Relaxed crystal structures

ScAs3Te6 (P21/m), relaxed in r2SCAN+rVV10:
{"group": "P2_1/m", "cell": {"a": 12.311, "b": 4.007, "c": 12.513, "beta": 110.51}, "sites": [["Sc", "2e", 0.192, 0.25, 0.0421], ["As", "2e", 0.3492, 0.25, 0.4505], ["As", "2e", 0.6128, 0.25, 0.1417], ["As", "2e", 0.9444, 0.25, 0.6968], ["Te", "2e", 0.1281, 0.25, 0.4662], ["Te", "2e", 0.2294, 0.25, 0.8024], ["Te", "2e", 0.5689, 0.25, 0.3928], ["Te", "2e", 0.6105, 0.25, 0.9284], ["Te", "2e", 0.7545, 0.25, 0.7533], ["Te", "2e", 0.9716, 0.25, 0.1043]]}

YAs3Te6 (P21/m), relaxed in r2SCAN+rVV10:
{"group": "P2_1/m", "cell": {"a": 12.464, "b": 4.073, "c": 12.625, "beta": 110.43}, "sites": [["Y", "2e", 0.1941, 0.25, 0.0426], ["As", "2e", 0.3513, 0.25, 0.4544], ["As", "2e", 0.6144, 0.25, 0.142], ["As", "2e", 0.9391, 0.25, 0.6924], ["Te", "2e", 0.132, 0.25, 0.4676], ["Te", "2e", 0.2313, 0.25, 0.7988], ["Te", "2e", 0.5669, 0.25, 0.3921], ["Te", "2e", 0.6018, 0.25, 0.9274], ["Te", "2e", 0.7497, 0.25, 0.7447], ["Te", "2e", 0.9753, 0.25, 0.1136]]}

ScSb3Te6 (P21/m), relaxed in r2SCAN+rVV10:
{"group": "P2_1/m", "cell": {"a": 12.835, "b": 4.158, "c": 12.777, "beta": 108.96}, "sites": [["Sc", "2e", 0.1875, 0.25, 0.0402], ["Sb", "2e", 0.3416, 0.25, 0.4419], ["Sb", "2e", 0.5998, 0.25, 0.1402], ["Sb", "2e", 0.963, 0.25, 0.6974], ["Te", "2e", 0.125, 0.25, 0.4748], ["Te", "2e", 0.2375, 0.25, 0.8069], ["Te", "2e", 0.5753, 0.25, 0.3931], ["Te", "2e", 0.621, 0.25, 0.9233], ["Te", "2e", 0.7723, 0.25, 0.7664], ["Te", "2e", 0.9663, 0.25, 0.0981]]}

LaBi3Te6 (P21/m), relaxed in r2SCAN+rVV10:
{"group": "P2_1/m", "cell": {"a": 13.141, "b": 4.403, "c": 13.132, "beta": 110.34}, "sites": [["La", "2e", 0.1959, 0.25, 0.0437], ["Bi", "2e", 0.3423, 0.25, 0.4501], ["Bi", "2e", 0.6028, 0.25, 0.1483], ["Bi", "2e", 0.9598, 0.25, 0.6953], ["Te", "2e", 0.1217, 0.25, 0.4759], ["Te", "2e", 0.2342, 0.25, 0.8005], ["Te", "2e", 0.5626, 0.25, 0.3862], ["Te", "2e", 0.6011, 0.25, 0.9201], ["Te", "2e", 0.7577, 0.25, 0.7478], ["Te", "2e", 0.9721, 0.25, 0.1081]]}

LaSb3Te6 (P21/m), relaxed in r2SCAN+rVV10:
{"group": "P2_1/m", "cell": {"a": 13.041, "b": 4.298, "c": 13.03, "beta": 109.72}, "sites": [["La", "2e", 0.1942, 0.25, 0.0425], ["Sb", "2e", 0.3466, 0.25, 0.4537], ["Sb", "2e", 0.6073, 0.25, 0.1433], ["Sb", "2e", 0.9508, 0.25, 0.6918], ["Te", "2e", 0.1286, 0.25, 0.476], ["Te", "2e", 0.2345, 0.25, 0.7979], ["Te", "2e", 0.5658, 0.25, 0.3866], ["Te", "2e", 0.6013, 0.25, 0.9209], ["Te", "2e", 0.7559, 0.25, 0.7456], ["Te", "2e", 0.9744, 0.25, 0.1141]]}
